Relaxed structures from a DFT study of the reaction C2H2(g) → C2H2* (addition to dangling bonds; one C atom bonds to each site) at neighbouring atoms of two dimers in one row (bare Si and bare Si) on clean Si(001)-2×1

They can include metastable forms and reference structures, such as a clean host or a free molecule. Learned potentials proposed many of the starting structures, and made any amorphous part.

A slab (C2H34Si112), relaxed in r2SCAN+rVV10 with the first 64 atoms held:
148
Lattice="15.3748 0 0 0 15.3748 0 0 0 25" pbc="T T F"
H 1.922 0.789 6
H 5.766 0.789 6
H 9.609 0.789 6
H 13.453 0.789 6
H 1.922 3.055 6
H 5.766 3.055 6
H 9.609 3.055 6
H 13.453 3.055 6
H 1.922 4.633 6
H 5.766 4.633 6
H 9.609 4.633 6
H 13.453 4.633 6
H 1.922 6.899 6
H 5.766 6.899 6
H 9.609 6.899 6
H 13.453 6.899 6
H 1.922 8.476 6
H 5.766 8.476 6
H 9.609 8.476 6
H 13.453 8.476 6
H 1.922 10.742 6
H 5.766 10.742 6
H 9.609 10.742 6
H 13.453 10.742 6
H 1.922 12.32 6
H 5.766 12.32 6
H 9.609 12.32 6
H 13.453 12.32 6
H 1.922 14.586 6
H 5.766 14.586 6
H 9.609 14.586 6
H 13.453 14.586 6
Si 1.922 1.922 6.968
Si 5.766 1.922 6.968
Si 9.609 1.922 6.968
Si 13.453 1.922 6.968
Si 1.922 5.766 6.968
Si 5.766 5.766 6.968
Si 9.609 5.766 6.968
Si 13.453 5.766 6.968
Si 1.922 9.609 6.968
Si 5.766 9.609 6.968
Si 9.609 9.609 6.968
Si 13.453 9.609 6.968
Si 1.922 13.453 6.968
Si 5.766 13.453 6.968
Si 9.609 13.453 6.968
Si 13.453 13.453 6.968
Si 0 1.922 8.327
Si 3.844 1.922 8.327
Si 7.687 1.922 8.327
Si 11.531 1.922 8.327
Si 0 5.766 8.327
Si 3.844 5.766 8.327
Si 7.687 5.766 8.327
Si 11.531 5.766 8.327
Si 0 9.609 8.327
Si 3.844 9.609 8.327
Si 7.687 9.609 8.327
Si 11.531 9.609 8.327
Si 0 13.453 8.327
Si 3.844 13.453 8.327
Si 7.687 13.453 8.327
Si 11.531 13.453 8.327
Si 7.629 -0.001 9.685
Si 11.548 0 9.686
Si 15.312 0.001 9.682
Si 3.906 3.844 9.681
Si 7.67 3.843 9.684
Si 11.592 3.844 9.683
Si 15.356 3.844 9.685
Si 3.858 7.687 9.684
Si 7.628 7.689 9.685
Si 11.548 7.686 9.685
Si 15.308 7.689 9.684
Si 3.907 11.532 9.679
Si 7.674 11.531 9.685
Si 11.598 11.531 9.679
Si 15.358 11.531 9.685
Si 3.864 15.373 9.688
Si 1.892 0 10.94
Si 1.952 3.845 10.939
Si 9.636 3.841 10.942
Si 1.888 7.689 10.941
Si 9.584 7.687 10.947
Si 1.954 11.531 10.937
Si 9.645 11.525 10.937
Si 9.583 15.366 10.949
Si 13.426 0.002 11.14
Si 5.792 3.843 11.139
Si 13.479 3.847 11.142
Si 5.735 7.685 11.137
Si 13.422 7.694 11.145
Si 5.792 11.531 11.135
Si 13.482 11.534 11.142
Si 5.744 15.371 11.147
Si 1.92 1.923 12.266
Si 9.608 1.919 12.267
Si 1.918 5.766 12.267
Si 9.605 5.762 12.267
Si 1.92 9.612 12.268
Si 9.615 9.607 12.265
Si 9.625 13.441 12.266
Si 1.924 13.452 12.266
Si 5.763 1.923 12.549
Si 13.448 1.925 12.55
Si 5.76 5.764 12.547
Si 13.447 5.77 12.55
Si 5.758 9.61 12.537
Si 13.449 13.457 12.547
Si 13.44 9.617 12.555
Si 5.774 13.444 12.557
Si 7.803 9.525 13.741
Si 0.103 1.817 13.8
Si 7.79 1.816 13.799
Si 3.735 2.032 13.802
Si 11.42 2.033 13.805
Si 3.734 5.659 13.802
Si 11.417 5.675 13.801
Si 0.101 5.875 13.802
Si 7.785 5.867 13.8
Si 0.1 9.508 13.8
Si 3.737 9.719 13.801
Si 11.418 9.756 13.822
Si 3.74 13.343 13.803
Si 11.427 13.338 13.808
Si 7.832 13.536 13.772
Si 0.105 13.559 13.8
Si 2.854 0.001 14.531
Si 0.985 3.846 14.536
Si 8.678 3.843 14.542
Si 2.852 7.69 14.532
Si 10.54 7.717 14.516
Si 0.988 11.533 14.543
Si 10.546 15.37 14.523
Si 8.555 11.499 14.824
Si 8.311 7.711 15.202
Si 8.319 15.364 15.226
Si 0.632 0 15.253
Si 3.209 3.845 15.262
Si 10.9 3.854 15.254
Si 0.628 7.692 15.255
Si 3.218 11.531 15.267
Si 10.934 11.557 15.328
C 7.211 12.15 16.502
H 6.72 13.102 16.522
C 7.763 11.062 16.676
H 8.016 10.123 17.14

A slab (C2H34Si112), relaxed in r2SCAN+rVV10 with the first 64 atoms held:
148
Lattice="15.3748 0 0 0 15.3748 0 0 0 25" pbc="T T F"
H 1.922 0.789 6
H 5.766 0.789 6
H 9.609 0.789 6
H 13.453 0.789 6
H 1.922 3.055 6
H 5.766 3.055 6
H 9.609 3.055 6
H 13.453 3.055 6
H 1.922 4.633 6
H 5.766 4.633 6
H 9.609 4.633 6
H 13.453 4.633 6
H 1.922 6.899 6
H 5.766 6.899 6
H 9.609 6.899 6
H 13.453 6.899 6
H 1.922 8.476 6
H 5.766 8.476 6
H 9.609 8.476 6
H 13.453 8.476 6
H 1.922 10.742 6
H 5.766 10.742 6
H 9.609 10.742 6
H 13.453 10.742 6
H 1.922 12.32 6
H 5.766 12.32 6
H 9.609 12.32 6
H 13.453 12.32 6
H 1.922 14.586 6
H 5.766 14.586 6
H 9.609 14.586 6
H 13.453 14.586 6
Si 1.922 1.922 6.968
Si 5.766 1.922 6.968
Si 9.609 1.922 6.968
Si 13.453 1.922 6.968
Si 1.922 5.766 6.968
Si 5.766 5.766 6.968
Si 9.609 5.766 6.968
Si 13.453 5.766 6.968
Si 1.922 9.609 6.968
Si 5.766 9.609 6.968
Si 9.609 9.609 6.968
Si 13.453 9.609 6.968
Si 1.922 13.453 6.968
Si 5.766 13.453 6.968
Si 9.609 13.453 6.968
Si 13.453 13.453 6.968
Si 0 1.922 8.327
Si 3.844 1.922 8.327
Si 7.687 1.922 8.327
Si 11.531 1.922 8.327
Si 0 5.766 8.327
Si 3.844 5.766 8.327
Si 7.687 5.766 8.327
Si 11.531 5.766 8.327
Si 0 9.609 8.327
Si 3.844 9.609 8.327
Si 7.687 9.609 8.327
Si 11.531 9.609 8.327
Si 0 13.453 8.327
Si 3.844 13.453 8.327
Si 7.687 13.453 8.327
Si 11.531 13.453 8.327
Si 3.861 0.002 9.682
Si 7.63 -0.001 9.686
Si 11.546 0.001 9.685
Si 15.315 0.003 9.676
Si 3.908 3.844 9.682
Si 7.672 3.844 9.686
Si 11.594 3.844 9.683
Si 15.357 3.844 9.688
Si 3.861 7.685 9.682
Si 7.631 7.688 9.686
Si 11.545 7.686 9.685
Si 15.315 7.684 9.676
Si 3.909 11.531 9.682
Si 7.668 11.531 9.688
Si 11.583 11.531 9.687
Si 15.357 11.531 9.685
Si 1.892 0.002 10.937
Si 1.954 3.844 10.941
Si 9.641 3.844 10.943
Si 1.892 7.686 10.937
Si 1.953 11.531 10.939
Si 9.585 7.698 10.956
Si 9.63 11.531 10.957
Si 9.585 15.364 10.955
Si 5.736 0.003 11.135
Si 13.431 0.012 11.127
Si 5.794 3.844 11.141
Si 13.478 3.844 11.146
Si 5.736 7.685 11.135
Si 13.431 7.675 11.127
Si 5.79 11.531 11.146
Si 13.475 11.531 11.136
Si 1.92 1.921 12.266
Si 9.606 1.922 12.271
Si 1.92 5.766 12.267
Si 9.606 5.766 12.273
Si 1.922 9.607 12.262
Si 9.574 9.613 12.289
Si 9.574 13.45 12.289
Si 1.922 13.455 12.263
Si 5.763 1.922 12.548
Si 5.763 5.765 12.548
Si 5.762 9.597 12.545
Si 13.476 9.594 12.525
Si 5.762 13.465 12.544
Si 13.475 13.468 12.525
Si 13.448 1.921 12.556
Si 13.448 5.766 12.555
Si 0.105 1.814 13.803
Si 7.788 1.82 13.806
Si 3.736 2.029 13.802
Si 11.419 2.04 13.814
Si 11.42 5.647 13.815
Si 3.736 5.66 13.802
Si 0.105 5.872 13.804
Si 7.788 5.867 13.808
Si 0.112 9.494 13.799
Si 7.774 9.529 13.808
Si 11.456 9.62 13.772
Si 3.736 9.714 13.794
Si 3.737 13.35 13.794
Si 11.455 13.442 13.772
Si 7.774 13.533 13.808
Si 0.111 13.566 13.799
Si 2.851 0 14.536
Si 10.487 0.038 14.544
Si 0.991 3.843 14.536
Si 8.676 3.843 14.542
Si 10.489 7.649 14.545
Si 2.85 7.688 14.536
Si 0.988 11.53 14.527
Si 8.349 11.531 14.896
Si 10.705 11.531 14.91
Si 3.21 11.532 15.248
Si 0.626 0.001 15.266
Si 3.214 3.844 15.259
Si 10.9 3.843 15.279
Si 0.626 7.685 15.266
Si 8.277 7.694 15.251
Si 8.276 15.368 15.251
C 8.874 11.532 16.726
C 10.225 11.533 16.736
H 8.27 11.53 17.632
H 10.825 11.537 17.643

A slab (C2H34Si112), relaxed in r2SCAN+rVV10 with the first 64 atoms held:
148
Lattice="15.3748 0 0 0 15.3748 0 0 0 25" pbc="T T F"
H 1.922 0.789 6
H 5.766 0.789 6
H 9.609 0.789 6
H 13.453 0.789 6
H 1.922 3.055 6
H 5.766 3.055 6
H 9.609 3.055 6
H 13.453 3.055 6
H 1.922 4.633 6
H 5.766 4.633 6
H 9.609 4.633 6
H 13.453 4.633 6
H 1.922 6.899 6
H 5.766 6.899 6
H 9.609 6.899 6
H 13.453 6.899 6
H 1.922 8.476 6
H 5.766 8.476 6
H 9.609 8.476 6
H 13.453 8.476 6
H 1.922 10.742 6
H 5.766 10.742 6
H 9.609 10.742 6
H 13.453 10.742 6
H 1.922 12.32 6
H 5.766 12.32 6
H 9.609 12.32 6
H 13.453 12.32 6
H 1.922 14.586 6
H 5.766 14.586 6
H 9.609 14.586 6
H 13.453 14.586 6
Si 1.922 1.922 6.968
Si 5.766 1.922 6.968
Si 9.609 1.922 6.968
Si 13.453 1.922 6.968
Si 1.922 5.766 6.968
Si 5.766 5.766 6.968
Si 9.609 5.766 6.968
Si 13.453 5.766 6.968
Si 1.922 9.609 6.968
Si 5.766 9.609 6.968
Si 9.609 9.609 6.968
Si 13.453 9.609 6.968
Si 1.922 13.453 6.968
Si 5.766 13.453 6.968
Si 9.609 13.453 6.968
Si 13.453 13.453 6.968
Si 0 1.922 8.327
Si 3.844 1.922 8.327
Si 7.687 1.922 8.327
Si 11.531 1.922 8.327
Si 0 5.766 8.327
Si 3.844 5.766 8.327
Si 7.687 5.766 8.327
Si 11.531 5.766 8.327
Si 0 9.609 8.327
Si 3.844 9.609 8.327
Si 7.687 9.609 8.327
Si 11.531 9.609 8.327
Si 0 13.453 8.327
Si 3.844 13.453 8.327
Si 7.687 13.453 8.327
Si 11.531 13.453 8.327
Si 11.549 0.001 9.686
Si 15.311 0.001 9.682
Si 3.906 3.844 9.68
Si 7.67 3.843 9.683
Si 11.592 3.844 9.684
Si 15.355 3.844 9.686
Si 3.857 7.687 9.684
Si 7.628 7.689 9.684
Si 11.548 7.686 9.685
Si 15.307 7.688 9.684
Si 3.907 11.532 9.679
Si 7.674 11.531 9.684
Si 11.598 11.531 9.679
Si 15.358 11.531 9.685
Si 3.864 15.373 9.687
Si 7.63 15.373 9.685
Si 1.891 -0.001 10.94
Si 1.952 3.844 10.937
Si 9.636 3.842 10.943
Si 1.888 7.689 10.941
Si 9.584 7.688 10.946
Si 1.954 11.531 10.938
Si 9.646 11.526 10.937
Si 9.583 15.367 10.949
Si 13.425 0.003 11.143
Si 5.792 3.843 11.137
Si 13.478 3.847 11.144
Si 5.735 7.686 11.135
Si 13.422 7.692 11.147
Si 5.792 11.531 11.135
Si 13.481 11.534 11.143
Si 5.744 15.369 11.144
Si 1.921 1.923 12.264
Si 9.607 1.92 12.268
Si 1.919 5.765 12.266
Si 9.604 5.764 12.268
Si 1.919 9.612 12.268
Si 9.615 9.608 12.266
Si 9.624 13.443 12.267
Si 1.923 13.451 12.267
Si 5.763 1.921 12.544
Si 5.76 5.766 12.542
Si 5.758 9.61 12.537
Si 13.448 13.457 12.549
Si 13.447 1.926 12.555
Si 13.447 5.768 12.555
Si 13.44 9.616 12.556
Si 5.774 13.443 12.556
Si 7.803 9.523 13.742
Si 0.107 1.82 13.801
Si 7.786 1.813 13.798
Si 3.738 2.031 13.797
Si 11.416 2.034 13.809
Si 3.737 5.659 13.798
Si 11.414 5.674 13.805
Si 0.104 5.871 13.805
Si 7.782 5.872 13.798
Si 0.101 9.507 13.802
Si 3.738 9.719 13.8
Si 11.417 9.755 13.821
Si 3.741 13.344 13.802
Si 11.426 13.338 13.81
Si 7.831 13.536 13.772
Si 0.105 13.558 13.801
Si 2.857 0.001 14.53
Si 1.001 3.846 14.537
Si 8.661 3.844 14.542
Si 2.855 7.689 14.531
Si 10.536 7.717 14.516
Si 0.988 11.532 14.543
Si 10.542 15.369 14.524
Si 8.557 11.501 14.823
Si 8.307 7.711 15.209
Si 8.315 15.363 15.229
Si 0.635 0.001 15.252
Si 3.227 3.845 15.262
Si 10.882 3.854 15.254
Si 0.632 7.69 15.255
Si 3.218 11.531 15.264
Si 10.933 11.554 15.329
C 7.224 12.151 16.523
H 6.769 13.121 16.556
C 7.75 11.047 16.675
H 7.984 10.09 17.111

A slab (C2H36Si112), relaxed in r2SCAN+rVV10 with the first 64 atoms held:
150
Lattice="15.3748 0 0 0 15.3748 0 0 0 25" pbc="T T F"
H 1.922 0.789 6
H 5.766 0.789 6
H 9.609 0.789 6
H 13.453 0.789 6
H 1.922 3.055 6
H 5.766 3.055 6
H 9.609 3.055 6
H 13.453 3.055 6
H 1.922 4.633 6
H 5.766 4.633 6
H 9.609 4.633 6
H 13.453 4.633 6
H 1.922 6.899 6
H 5.766 6.899 6
H 9.609 6.899 6
H 13.453 6.899 6
H 1.922 8.476 6
H 5.766 8.476 6
H 9.609 8.476 6
H 13.453 8.476 6
H 1.922 10.742 6
H 5.766 10.742 6
H 9.609 10.742 6
H 13.453 10.742 6
H 1.922 12.32 6
H 5.766 12.32 6
H 9.609 12.32 6
H 13.453 12.32 6
H 1.922 14.586 6
H 5.766 14.586 6
H 9.609 14.586 6
H 13.453 14.586 6
Si 1.922 1.922 6.968
Si 5.766 1.922 6.968
Si 9.609 1.922 6.968
Si 13.453 1.922 6.968
Si 1.922 5.766 6.968
Si 5.766 5.766 6.968
Si 9.609 5.766 6.968
Si 13.453 5.766 6.968
Si 1.922 9.609 6.968
Si 5.766 9.609 6.968
Si 9.609 9.609 6.968
Si 13.453 9.609 6.968
Si 1.922 13.453 6.968
Si 5.766 13.453 6.968
Si 9.609 13.453 6.968
Si 13.453 13.453 6.968
Si 0 1.922 8.327
Si 3.844 1.922 8.327
Si 7.687 1.922 8.327
Si 11.531 1.922 8.327
Si 0 5.766 8.327
Si 3.844 5.766 8.327
Si 7.687 5.766 8.327
Si 11.531 5.766 8.327
Si 0 9.609 8.327
Si 3.844 9.609 8.327
Si 7.687 9.609 8.327
Si 11.531 9.609 8.327
Si 0 13.453 8.327
Si 3.844 13.453 8.327
Si 7.687 13.453 8.327
Si 11.531 13.453 8.327
Si 15.307 0.001 9.681
Si 3.905 3.845 9.689
Si 7.668 3.846 9.695
Si 15.343 3.845 9.691
Si 11.563 3.852 9.706
Si 3.858 7.68 9.676
Si 7.636 7.686 9.676
Si 11.575 7.673 9.664
Si 15.322 7.684 9.677
Si 3.9 11.54 9.669
Si 7.669 11.535 9.675
Si 11.609 11.544 9.664
Si 15.364 11.533 9.682
Si 3.868 15.372 9.696
Si 7.629 15.37 9.697
Si 11.524 15.367 9.704
Si 1.888 0.003 10.939
Si 1.944 3.844 10.939
Si 1.897 7.687 10.941
Si 9.613 7.653 10.901
Si 1.956 11.535 10.939
Si 9.654 11.563 10.9
Si 9.607 3.868 11.001
Si 9.562 15.343 11.001
Si 13.418 0.004 11.14
Si 5.736 7.67 11.116
Si 13.443 7.676 11.131
Si 13.486 11.534 11.131
Si 5.777 11.556 11.114
Si 5.795 3.846 11.156
Si 13.462 3.85 11.155
Si 5.748 15.363 11.167
Si 9.731 9.608 12.11
Si 1.91 1.923 12.268
Si 9.588 1.918 12.299
Si 1.912 5.765 12.267
Si 9.589 5.808 12.338
Si 1.945 9.612 12.265
Si 9.542 13.403 12.337
Si 1.915 13.457 12.267
Si 5.739 9.614 12.459
Si 13.493 9.605 12.519
Si 13.456 13.453 12.541
Si 5.762 1.921 12.567
Si 13.439 1.92 12.56
Si 5.764 5.775 12.568
Si 13.43 5.772 12.57
Si 5.78 13.437 12.59
Si 7.869 9.622 13.441
Si 11.452 9.602 13.711
Si 0.097 1.816 13.807
Si 7.782 1.82 13.841
Si 3.725 2.029 13.803
Si 11.41 2.02 13.824
Si 3.727 5.655 13.798
Si 11.392 5.739 13.834
Si 0.097 5.876 13.804
Si 0.127 9.503 13.791
Si 3.764 9.72 13.802
Si 3.729 13.344 13.8
Si 11.424 13.391 13.789
Si 0.102 13.563 13.806
Si 7.751 5.904 13.906
Si 7.776 13.406 13.934
Si 0.979 3.846 14.541
Si 2.864 7.693 14.529
Si 0.995 11.533 14.534
Si 2.843 15.372 14.537
Si 10.5 0.006 14.568
Si 8.681 3.856 14.589
Si 10.825 7.724 14.975
Si 8.427 7.96 14.966
Si 8.373 11.303 14.962
Si 10.776 11.465 14.976
Si 10.9 3.868 15.224
Si 0.62 0.001 15.268
Si 3.204 3.844 15.261
Si 0.642 7.693 15.255
Si 3.22 11.532 15.262
Si 8.294 15.341 15.252
H 11.332 7.8 16.377
H 11.319 11.439 16.366
C 7.855 8.937 16.503
C 7.842 10.293 16.5
H 7.623 8.429 17.438
H 7.599 10.798 17.434

A slab (C2H34Si112), relaxed in r2SCAN+rVV10 with the first 64 atoms held:
148
Lattice="15.3748 0 0 0 15.3748 0 0 0 25" pbc="T T F"
H 1.922 0.789 6
H 5.766 0.789 6
H 9.609 0.789 6
H 13.453 0.789 6
H 1.922 3.055 6
H 5.766 3.055 6
H 9.609 3.055 6
H 13.453 3.055 6
H 1.922 4.633 6
H 5.766 4.633 6
H 9.609 4.633 6
H 13.453 4.633 6
H 1.922 6.899 6
H 5.766 6.899 6
H 9.609 6.899 6
H 13.453 6.899 6
H 1.922 8.476 6
H 5.766 8.476 6
H 9.609 8.476 6
H 13.453 8.476 6
H 1.922 10.742 6
H 5.766 10.742 6
H 9.609 10.742 6
H 13.453 10.742 6
H 1.922 12.32 6
H 5.766 12.32 6
H 9.609 12.32 6
H 13.453 12.32 6
H 1.922 14.586 6
H 5.766 14.586 6
H 9.609 14.586 6
H 13.453 14.586 6
Si 1.922 1.922 6.968
Si 5.766 1.922 6.968
Si 9.609 1.922 6.968
Si 13.453 1.922 6.968
Si 1.922 5.766 6.968
Si 5.766 5.766 6.968
Si 9.609 5.766 6.968
Si 13.453 5.766 6.968
Si 1.922 9.609 6.968
Si 5.766 9.609 6.968
Si 9.609 9.609 6.968
Si 13.453 9.609 6.968
Si 1.922 13.453 6.968
Si 5.766 13.453 6.968
Si 9.609 13.453 6.968
Si 13.453 13.453 6.968
Si 0 1.922 8.327
Si 3.844 1.922 8.327
Si 7.687 1.922 8.327
Si 11.531 1.922 8.327
Si 0 5.766 8.327
Si 3.844 5.766 8.327
Si 7.687 5.766 8.327
Si 11.531 5.766 8.327
Si 0 9.609 8.327
Si 3.844 9.609 8.327
Si 7.687 9.609 8.327
Si 11.531 9.609 8.327
Si 0 13.453 8.327
Si 3.844 13.453 8.327
Si 7.687 13.453 8.327
Si 11.531 13.453 8.327
Si 15.308 0.001 9.68
Si 3.905 3.845 9.687
Si 7.666 3.847 9.693
Si 15.344 3.844 9.69
Si 11.561 3.853 9.708
Si 3.858 7.68 9.674
Si 7.64 7.687 9.68
Si 11.575 7.673 9.666
Si 15.323 7.684 9.677
Si 3.9 11.54 9.667
Si 7.672 11.535 9.678
Si 11.607 11.544 9.666
Si 15.365 11.533 9.681
Si 3.868 15.372 9.695
Si 7.627 15.37 9.694
Si 11.523 15.367 9.704
Si 1.888 0.001 10.938
Si 1.944 3.843 10.938
Si 1.898 7.686 10.94
Si 9.618 7.658 10.911
Si 1.957 11.533 10.939
Si 9.657 11.569 10.911
Si 9.603 3.871 11.001
Si 9.559 15.344 10.998
Si 13.419 0.004 11.137
Si 5.735 7.669 11.113
Si 13.444 7.673 11.13
Si 13.488 11.534 11.129
Si 5.776 11.558 11.112
Si 5.793 3.845 11.153
Si 13.462 3.846 11.153
Si 5.747 15.362 11.165
Si 9.728 9.614 12.126
Si 1.914 1.922 12.267
Si 9.583 1.92 12.291
Si 1.914 5.764 12.266
Si 9.586 5.813 12.347
Si 1.947 9.61 12.265
Si 9.539 13.409 12.349
Si 1.918 13.455 12.266
Si 5.731 9.615 12.452
Si 13.503 9.603 12.514
Si 13.466 13.454 12.537
Si 5.761 1.92 12.563
Si 13.44 1.919 12.558
Si 5.763 5.774 12.564
Si 13.439 5.768 12.566
Si 5.78 13.438 12.59
Si 7.852 9.625 13.438
Si 11.477 9.598 13.72
Si 0.099 1.816 13.805
Si 7.779 1.815 13.835
Si 3.728 2.029 13.804
Si 11.405 2.01 13.811
Si 3.729 5.655 13.797
Si 11.405 5.715 13.83
Si 0.103 5.874 13.805
Si 0.132 9.498 13.792
Si 3.763 9.719 13.802
Si 3.731 13.344 13.8
Si 11.442 13.4 13.792
Si 0.107 13.561 13.806
Si 7.744 5.906 13.908
Si 7.771 13.409 13.941
Si 0.99 3.844 14.537
Si 2.866 7.691 14.529
Si 0.998 11.531 14.533
Si 2.846 15.373 14.539
Si 10.495 -0.001 14.565
Si 8.667 3.852 14.582
Si 10.801 7.708 14.906
Si 10.754 11.473 14.916
Si 8.417 7.962 14.959
Si 8.357 11.304 14.959
Si 10.887 3.851 15.213
Si 0.621 0.002 15.266
Si 3.214 3.844 15.265
Si 0.643 7.69 15.26
Si 3.221 11.531 15.262
Si 8.289 15.343 15.259
C 7.859 8.937 16.502
C 7.845 10.292 16.501
H 7.634 8.427 17.438
H 7.609 10.796 17.437
